Relaxed structures: I4/mmm Ca4Sb2O(001) on R-3c AlF3(10-14)

3 cells of Ca4Sb2O(001) on 2 of AlF3(10-14), with [010] along [1-210]; the film is strained by +2.5% and −1.3% in the plane and −0.1% along its normal. The learned potential PET-MAD placed the film on the substrate, for up to three pairs of terminations. DFT then relaxed up to 6 Å on each side of the interface, with the rest of the substrate held and the rest of the film rigid, and the same atoms of each slab alone.

The interface (32 Al, 36 Ca, 96 F, 9 O and 18 Sb atoms), relaxed in r2SCAN+rVV10:
191
Lattice="4.7951 0 0 0 13.851 0 0 0 57.6" pbc="T T F"
F 1.64 1.26 7.311
F 3.118 4.708 7.29
F 1.64 8.185 7.311
F 3.118 11.633 7.29
Al 2.352 1.037 8.78
Al 2.439 4.495 8.775
Al 2.352 7.962 8.78
Al 2.439 11.421 8.775
F 2.897 2.757 8.879
F 1.907 6.22 8.878
F 2.897 9.682 8.879
F 1.907 13.146 8.878
F 3.873 0.62 9.639
F 0.923 4.078 9.638
F 3.873 7.545 9.639
F 0.923 11.003 9.638
F 1.403 1.332 10.248
F 3.395 4.795 10.239
F 1.403 8.257 10.248
F 3.395 11.721 10.239
Al 4.773 0.869 11.206
F 4.292 2.608 11.226
Al 0.021 4.331 11.204
F 0.5 6.071 11.226
Al 4.773 7.795 11.206
F 4.292 9.534 11.226
Al 0.021 11.257 11.204
F 0.5 12.996 11.226
F 3.322 0.449 12.171
F 1.47 3.911 12.172
F 3.322 7.375 12.171
F 1.47 10.837 12.172
F 0.932 1.129 12.723
F 3.861 4.591 12.72
F 0.932 8.054 12.723
F 3.861 11.517 12.72
Al 2.398 0.713 13.7
F 2.882 2.445 13.7
Al 2.398 4.176 13.7
F 1.913 5.907 13.7
Al 2.398 7.639 13.7
F 2.882 9.37 13.7
Al 2.398 11.101 13.7
F 1.913 12.833 13.7
F 3.839 0.306 14.695
F 0.957 3.769 14.695
F 3.839 7.232 14.695
F 0.957 10.695 14.695
F 1.441 0.977 15.199
F 3.354 4.44 15.199
F 1.441 7.903 15.199
F 3.354 11.366 15.199
Al 0 0.571 16.194
F 4.311 2.302 16.194
Al 0 4.033 16.194
F 0.484 5.765 16.194
Al 0 7.496 16.194
F 4.311 9.227 16.194
Al 0 10.959 16.194
F 0.484 12.69 16.194
F 3.354 0.164 17.189
F 1.441 3.627 17.189
F 3.354 7.089 17.189
F 1.441 10.552 17.189
F 0.957 0.835 17.693
F 3.839 4.298 17.693
F 0.957 7.76 17.693
F 3.839 11.223 17.693
Al 2.398 0.428 18.688
F 2.882 2.159 18.688
Al 2.398 3.891 18.688
F 1.913 5.622 18.688
Al 2.398 7.354 18.688
F 2.882 9.085 18.688
Al 2.398 10.816 18.688
F 1.913 12.548 18.688
F 3.839 0.021 19.683
F 0.957 3.484 19.683
F 3.839 6.947 19.683
F 0.957 10.409 19.683
F 1.441 0.692 20.188
F 3.354 4.155 20.188
F 1.441 7.618 20.188
F 3.354 11.08 20.188
Al 0 0.285 21.183
F 4.311 2.017 21.183
Al 0 3.748 21.183
F 0.484 5.479 21.183
Al 0 7.211 21.183
F 4.311 8.942 21.183
Al 0 10.674 21.183
F 0.484 12.405 21.183
F 1.515 3.337 22.074
F 3.314 6.815 22.162
F 1.447 10.285 22.217
F 3.336 13.715 22.162
F 0.955 0.538 22.698
F 3.889 4.025 22.692
F 0.915 7.471 22.698
F 3.842 10.921 22.709
F 2.913 1.853 23.636
Al 2.427 3.581 23.59
Al 2.393 0.125 23.697
F 1.889 5.291 23.65
Al 2.33 7.056 23.689
F 2.841 8.778 23.753
Al 2.443 10.528 23.764
F 1.938 12.257 23.755
F 0.915 3.085 24.412
F 3.802 6.633 24.578
F 3.892 13.574 24.606
F 0.964 10.17 24.698
F 1.418 0.436 25.24
F 3.315 3.801 25.166
F 1.293 7.258 25.195
F 3.47 10.764 25.295
Al 0.106 3.355 25.904
F 0.35 5.092 26.04
F 4.221 1.744 26.103
Al 4.594 6.794 26.175
Al 4.696 13.822 26.187
Al 0.19 10.338 26.336
F 0.633 12.162 26.346
F 4.322 8.588 26.365
F 1.457 3.114 26.937
F 3.022 6.549 26.908
F 1.731 9.66 26.899
F 3.231 13.286 26.952
Ca 2.503 8.217 28.401
Ca 2.377 3.597 28.926
Ca 2.364 12.79 28.907
Sb 0.061 1.199 29.214
Sb 0.18 6.013 29.19
Sb 4.655 10.534 29.216
Ca 0.041 3.618 31.437
O 2.449 3.608 31.357
Ca 2.425 1.269 31.47
Ca 2.456 5.973 31.465
Ca 0.03 8.232 31.485
Ca 2.393 10.486 31.487
O 2.391 12.815 31.503
Ca 4.792 12.808 31.503
O 2.427 8.226 31.735
Sb 0.024 1.294 33.706
Sb 0.024 5.911 33.706
Sb 0.024 10.528 33.706
Ca 2.422 3.603 34.127
Ca 2.422 8.22 34.127
Ca 2.422 12.837 34.127
Ca 0.024 1.294 36.879
Ca 0.024 5.911 36.879
Ca 0.024 10.528 36.879
Sb 2.422 3.603 37.301
Sb 2.422 8.22 37.301
Sb 2.422 12.837 37.301
O 0.024 1.294 39.563
Ca 2.422 1.294 39.563
Ca 0.024 3.603 39.563
O 0.024 5.911 39.563
Ca 2.422 5.911 39.563
Ca 0.024 8.22 39.563
O 0.024 10.528 39.563
Ca 2.422 10.528 39.563
Ca 0.024 12.837 39.563
Sb 2.422 3.603 41.825
Sb 2.422 8.22 41.825
Sb 2.422 12.837 41.825
Ca 0.024 1.294 42.247
Ca 0.024 5.911 42.247
Ca 0.024 10.528 42.247
Ca 2.422 3.603 44.998
Ca 2.422 8.22 44.998
Ca 2.422 12.837 44.998
Sb 0.024 1.294 45.42
Sb 0.024 5.911 45.42
Sb 0.024 10.528 45.42
Ca 2.423 1.293 47.679
Ca 0.025 3.601 47.692
O 2.421 3.601 47.747
Ca 2.423 5.91 47.679
Ca 0.025 8.218 47.692
O 2.421 8.218 47.747
Ca 2.423 10.527 47.679
Ca 0.025 12.835 47.692
O 2.421 12.835 47.747
Sb 0.021 1.294 49.969
Sb 0.021 5.911 49.969
Sb 0.021 10.528 49.969
Ca 2.421 3.602 50.206
Ca 2.421 8.219 50.206
Ca 2.421 12.836 50.206

The strained slab of I4/mmm Ca4Sb2O(001) alone (36 Ca, 9 O and 18 Sb atoms), relaxed in r2SCAN+rVV10:
63
Lattice="4.7951 0 0 0 13.851 0 0 0 34.56" pbc="T T F"
Ca 1.375 1.803 6.633
Ca 1.371 6.419 6.634
Ca 1.375 11.038 6.632
Sb 3.767 4.112 6.871
Sb 3.768 8.73 6.869
Sb 3.769 13.347 6.869
O 1.373 1.803 9.093
O 1.375 6.42 9.087
Ca 3.77 6.421 9.148
O 1.375 11.037 9.084
Ca 3.773 11.037 9.146
Ca 3.775 1.804 9.15
Ca 1.374 4.111 9.161
Ca 1.375 8.728 9.16
Ca 1.377 13.345 9.162
Sb 3.772 4.112 11.428
Sb 3.772 8.729 11.428
Sb 3.772 13.345 11.428
Ca 1.375 1.803 11.849
Ca 1.375 6.42 11.849
Ca 1.375 11.037 11.849
Ca 3.772 4.112 14.601
Ca 3.772 8.729 14.601
Ca 3.772 13.345 14.601
Sb 1.375 1.803 15.023
Sb 1.375 6.42 15.023
Sb 1.375 11.037 15.023
Ca 3.772 1.803 17.285
Ca 1.375 4.112 17.285
O 3.772 4.112 17.285
Ca 3.772 6.42 17.285
Ca 1.375 8.729 17.285
O 3.772 8.729 17.285
Ca 3.772 11.037 17.285
Ca 1.375 13.345 17.285
O 3.772 13.345 17.285
Sb 1.375 1.803 19.547
Sb 1.375 6.42 19.547
Sb 1.375 11.037 19.547
Ca 3.772 4.112 19.969
Ca 3.772 8.729 19.969
Ca 3.772 13.345 19.969
Ca 1.375 1.803 22.72
Ca 1.375 6.42 22.72
Ca 1.375 11.037 22.72
Sb 3.772 4.112 23.142
Sb 3.772 8.729 23.142
Sb 3.772 13.345 23.142
Ca 3.773 1.801 25.414
Ca 1.376 4.11 25.401
Ca 3.773 6.418 25.414
Ca 1.376 8.727 25.401
Ca 3.773 11.035 25.414
Ca 1.376 13.344 25.401
O 1.374 1.801 25.469
O 1.374 6.418 25.469
O 1.374 11.035 25.469
Sb 3.769 4.111 27.691
Sb 3.769 8.728 27.691
Sb 3.769 13.345 27.691
Ca 1.374 1.802 27.928
Ca 1.374 6.419 27.928
Ca 1.374 11.036 27.928

The interface (32 Al, 36 Ca, 96 F, 9 O and 18 Sb atoms), relaxed in r2SCAN+rVV10:
191
Lattice="4.7951 0 0 0 13.851 0 0 0 57.6" pbc="T T F"
F 2.07 1.108 6.938
F 2.07 8.033 6.938
F 3.202 4.782 7.174
F 3.202 11.707 7.174
Al 2.38 1 8.548
Al 2.38 7.926 8.548
Al 2.411 4.502 8.605
Al 2.411 11.427 8.605
F 2.834 2.754 8.668
F 1.82 6.205 8.688
F 2.834 9.68 8.668
F 1.82 13.13 8.688
F 3.875 0.606 9.443
F 0.88 4.073 9.442
F 3.875 7.532 9.443
F 0.88 10.998 9.442
F 1.381 1.327 9.995
F 1.381 8.252 9.995
F 3.361 4.785 10.074
F 3.361 11.711 10.074
Al 4.777 0.862 11.007
F 4.283 2.594 11.026
Al 0.012 4.321 11.018
F 0.49 6.06 11.04
Al 4.777 7.787 11.007
F 4.283 9.52 11.026
Al 0.012 11.247 11.018
F 0.49 12.986 11.04
F 3.314 0.455 11.975
F 1.481 3.909 11.976
F 3.314 7.38 11.975
F 1.481 10.834 11.976
F 0.957 1.135 12.505
F 3.853 4.587 12.531
F 0.957 8.061 12.505
F 3.853 11.512 12.531
Al 2.398 0.713 13.511
F 2.882 2.445 13.511
Al 2.398 4.176 13.511
F 1.913 5.907 13.511
Al 2.398 7.639 13.511
F 2.882 9.37 13.511
Al 2.398 11.101 13.511
F 1.913 12.833 13.511
F 3.839 0.306 14.506
F 0.957 3.769 14.506
F 3.839 7.232 14.506
F 0.957 10.695 14.506
F 1.441 0.977 15.01
F 3.354 4.44 15.01
F 1.441 7.903 15.01
F 3.354 11.366 15.01
Al 0 0.571 16.005
F 4.311 2.302 16.005
Al 0 4.033 16.005
F 0.484 5.765 16.005
Al 0 7.496 16.005
F 4.311 9.227 16.005
Al 0 10.959 16.005
F 0.484 12.69 16.005
F 3.354 0.164 17.001
F 1.441 3.627 17.001
F 3.354 7.089 17.001
F 1.441 10.552 17.001
F 0.957 0.835 17.505
F 3.839 4.298 17.505
F 0.957 7.76 17.505
F 3.839 11.223 17.505
Al 2.398 0.428 18.5
F 2.882 2.159 18.5
Al 2.398 3.891 18.5
F 1.913 5.622 18.5
Al 2.398 7.354 18.5
F 2.882 9.085 18.5
Al 2.398 10.816 18.5
F 1.913 12.548 18.5
F 3.839 0.021 19.495
F 0.957 3.484 19.495
F 3.839 6.947 19.495
F 0.957 10.409 19.495
F 1.441 0.692 19.999
F 3.354 4.155 19.999
F 1.441 7.618 19.999
F 3.354 11.08 19.999
Al 0 0.285 20.994
F 4.311 2.017 20.994
Al 0 3.748 20.994
F 0.484 5.479 20.994
Al 0 7.211 20.994
F 4.311 8.942 20.994
Al 0 10.674 20.994
F 0.484 12.405 20.994
F 1.472 10.276 21.947
F 1.414 3.37 22.046
F 3.383 6.781 21.991
F 3.49 13.76 22.216
F 1.101 0.59 22.356
F 3.794 3.996 22.514
F 0.972 7.49 22.461
F 3.874 10.962 22.508
Al 2.43 7.1 23.439
F 2.95 8.827 23.407
Al 2.415 10.55 23.447
F 1.914 5.391 23.534
F 1.914 12.258 23.483
Al 2.3 0.179 23.615
Al 2.354 3.63 23.583
F 2.812 1.902 23.655
F 0.932 10.119 24.381
F 0.855 3.32 24.54
F 3.791 6.734 24.573
F 0.924 0.418 24.731
F 1.434 7.489 24.835
F 3.3 10.754 25.019
F 3.355 13.651 25.027
F 3.291 3.917 25.112
Al 0.143 7.074 25.91
Al 0.034 10.4 25.861
F 4.23 8.704 25.985
F 0.261 12.147 26.041
Al 4.748 3.531 26.134
F 0.261 5.328 26.094
Al 4.728 0.092 26.233
F 4.155 1.832 26.277
F 1.408 3.171 26.973
F 1.297 10.162 26.974
F 1.406 0.427 27.078
F 1.205 7.267 27.221
Ca 1.649 1.842 28.78
Ca 1.584 10.942 29.059
Sb 3.976 4.127 29.231
Ca 1.601 6.439 29.183
Sb 3.952 13.316 29.169
Sb 3.922 8.728 29.446
Ca 3.974 1.792 31.525
Ca 1.563 13.361 31.532
O 1.577 1.794 31.63
Ca 1.568 4.073 31.584
O 1.567 6.396 31.627
Ca 3.967 6.413 31.625
Ca 1.555 8.736 31.648
Ca 3.96 11.045 31.588
O 1.56 11.055 31.587
Sb 3.96 4.107 33.818
Sb 3.96 8.724 33.818
Sb 3.96 13.341 33.818
Ca 1.562 1.798 34.24
Ca 1.562 6.415 34.24
Ca 1.562 11.032 34.24
Ca 3.96 4.107 36.991
Ca 3.96 8.724 36.991
Ca 3.96 13.341 36.991
Sb 1.562 1.798 37.413
Sb 1.562 6.415 37.413
Sb 1.562 11.032 37.413
Ca 3.96 1.798 39.675
Ca 1.562 4.107 39.675
O 3.96 4.107 39.675
Ca 3.96 6.415 39.675
Ca 1.562 8.724 39.675
O 3.96 8.724 39.675
Ca 3.96 11.032 39.675
Ca 1.562 13.341 39.675
O 3.96 13.341 39.675
Sb 1.562 1.798 41.937
Sb 1.562 6.415 41.937
Sb 1.562 11.032 41.937
Ca 3.96 4.107 42.359
Ca 3.96 8.724 42.359
Ca 3.96 13.341 42.359
Ca 1.562 1.798 45.111
Ca 1.562 6.415 45.111
Ca 1.562 11.032 45.111
Sb 3.96 4.107 45.533
Sb 3.96 8.724 45.533
Sb 3.96 13.341 45.533
Ca 3.961 1.796 47.804
Ca 1.563 4.105 47.792
Ca 3.961 6.413 47.804
Ca 1.563 8.722 47.792
Ca 3.961 11.03 47.804
Ca 1.563 13.339 47.792
O 1.562 1.796 47.859
O 1.562 6.413 47.859
O 1.562 11.03 47.859
Sb 3.956 4.107 50.081
Sb 3.956 8.724 50.081
Sb 3.956 13.341 50.081
Ca 1.561 1.797 50.318
Ca 1.561 6.415 50.318
Ca 1.561 11.031 50.318

The interface (32 Al, 36 Ca, 96 F, 9 O and 18 Sb atoms), relaxed in r2SCAN+rVV10:
191
Lattice="4.7951 0 0 0 13.851 0 0 0 57.6" pbc="T T F"
F 2.829 4.644 6.636
F 2.829 11.57 6.636
F 1.798 1.222 6.699
F 1.798 8.148 6.699
Al 2.382 1.036 8.222
Al 2.395 4.487 8.208
Al 2.382 7.962 8.222
Al 2.395 11.413 8.208
F 2.905 2.762 8.34
F 1.914 6.228 8.344
F 2.905 9.688 8.34
F 1.914 13.153 8.344
F 3.902 0.614 9.073
F 0.896 4.067 9.074
F 3.902 7.539 9.073
F 0.896 10.992 9.074
F 1.41 1.339 9.68
F 3.389 4.794 9.654
F 1.41 8.264 9.68
F 3.389 11.719 9.654
Al 4.785 0.865 10.641
Al 0.007 4.33 10.637
Al 4.785 7.79 10.641
Al 0.007 11.255 10.637
F 4.296 2.599 10.671
F 0.505 6.067 10.66
F 4.296 9.525 10.671
F 0.505 12.992 10.66
F 3.327 0.437 11.604
F 1.463 3.915 11.612
F 3.327 7.362 11.604
F 1.463 10.84 11.612
F 3.845 4.593 12.146
F 3.845 11.519 12.146
F 0.936 1.125 12.155
F 0.936 8.051 12.155
Al 2.398 0.713 13.133
F 2.882 2.445 13.133
Al 2.398 4.176 13.133
F 1.913 5.907 13.133
Al 2.398 7.639 13.133
F 2.882 9.37 13.133
Al 2.398 11.101 13.133
F 1.913 12.833 13.133
F 3.839 0.306 14.128
F 0.957 3.769 14.128
F 3.839 7.232 14.128
F 0.957 10.695 14.128
F 1.441 0.977 14.632
F 3.354 4.44 14.632
F 1.441 7.903 14.632
F 3.354 11.366 14.632
Al 0 0.571 15.627
F 4.311 2.302 15.627
Al 0 4.033 15.627
F 0.484 5.765 15.627
Al 0 7.496 15.627
F 4.311 9.227 15.627
Al 0 10.959 15.627
F 0.484 12.69 15.627
F 3.354 0.164 16.623
F 1.441 3.627 16.623
F 3.354 7.089 16.623
F 1.441 10.552 16.623
F 0.957 0.835 17.127
F 3.839 4.298 17.127
F 0.957 7.76 17.127
F 3.839 11.223 17.127
Al 2.398 0.428 18.122
F 2.882 2.159 18.122
Al 2.398 3.891 18.122
F 1.913 5.622 18.122
Al 2.398 7.354 18.122
F 2.882 9.085 18.122
Al 2.398 10.816 18.122
F 1.913 12.548 18.122
F 3.839 0.021 19.117
F 0.957 3.484 19.117
F 3.839 6.947 19.117
F 0.957 10.409 19.117
F 1.441 0.692 19.621
F 3.354 4.155 19.621
F 1.441 7.618 19.621
F 3.354 11.08 19.621
Al 0 0.285 20.616
F 4.311 2.017 20.616
Al 0 3.748 20.616
F 0.484 5.479 20.616
Al 0 7.211 20.616
F 4.311 8.942 20.616
Al 0 10.674 20.616
F 0.484 12.405 20.616
F 1.418 3.313 21.61
F 3.328 6.795 21.571
F 3.377 13.752 21.663
F 1.299 10.286 21.84
F 3.707 10.965 21.991
F 1.003 0.529 22.138
F 3.81 4.03 22.073
F 0.928 7.484 22.129
F 1.854 5.359 23.033
Al 2.364 3.63 23.064
Al 2.389 7.08 23.072
F 2.886 8.791 23.106
Al 2.442 0.158 23.205
F 2.873 1.92 23.156
Al 2.493 10.561 23.237
F 1.977 12.284 23.276
F 3.869 6.644 24.008
F 1.006 3.257 24.2
F 3.939 13.701 24.168
F 3.87 10.8 24.352
F 3.37 4.014 24.459
F 1.51 7.286 24.645
F 1.44 10.179 24.646
F 1.502 0.445 24.731
Al 4.659 3.595 25.542
Al 4.774 6.927 25.484
F 0.572 5.228 25.606
F 4.523 1.85 25.72
F 4.546 8.676 25.655
Al 0.05 0.056 25.763
Al 0.069 10.471 25.85
F 0.647 12.206 25.889
F 3.512 6.681 26.599
F 3.388 13.538 26.595
F 3.402 10.801 26.71
F 3.605 3.8 26.852
Ca 3.165 12.213 28.416
Ca 3.237 7.465 28.685
Sb 0.836 0.663 28.829
Ca 3.205 2.969 28.809
Sb 0.869 9.83 28.794
Sb 0.897 5.264 29.072
Ca 0.842 12.166 31.136
Ca 3.248 0.597 31.199
Ca 0.848 2.937 31.244
O 3.249 2.919 31.246
Ca 0.859 7.568 31.214
O 3.259 7.577 31.218
Ca 3.254 9.882 31.153
O 3.24 12.168 31.224
Ca 3.262 5.26 31.273
Sb 0.854 0.629 33.439
Sb 0.854 5.246 33.439
Sb 0.854 9.863 33.439
Ca 3.252 2.938 33.861
Ca 3.252 7.555 33.861
Ca 3.252 12.172 33.861
Ca 0.854 0.629 36.613
Ca 0.854 5.246 36.613
Ca 0.854 9.863 36.613
Sb 3.252 2.938 37.034
Sb 3.252 7.555 37.034
Sb 3.252 12.172 37.034
O 0.854 0.629 39.297
Ca 3.252 0.629 39.297
Ca 0.854 2.938 39.297
O 0.854 5.246 39.297
Ca 3.252 5.246 39.297
Ca 0.854 7.555 39.297
O 0.854 9.863 39.297
Ca 3.252 9.863 39.297
Ca 0.854 12.172 39.297
Sb 3.252 2.938 41.559
Sb 3.252 7.555 41.559
Sb 3.252 12.172 41.559
Ca 0.854 0.629 41.98
Ca 0.854 5.246 41.98
Ca 0.854 9.863 41.98
Ca 3.252 2.938 44.732
Ca 3.252 7.555 44.732
Ca 3.252 12.172 44.732
Sb 0.854 0.629 45.154
Sb 0.854 5.246 45.154
Sb 0.854 9.863 45.154
Ca 3.253 0.628 47.413
Ca 0.855 2.936 47.425
Ca 3.253 5.245 47.413
Ca 0.855 7.553 47.425
Ca 3.253 9.862 47.413
Ca 0.855 12.17 47.425
O 3.251 2.936 47.481
O 3.251 7.553 47.481
O 3.251 12.17 47.481
Sb 0.85 0.629 49.703
Sb 0.85 5.246 49.703
Sb 0.85 9.863 49.703
Ca 3.251 2.937 49.94
Ca 3.251 7.554 49.94
Ca 3.251 12.171 49.94
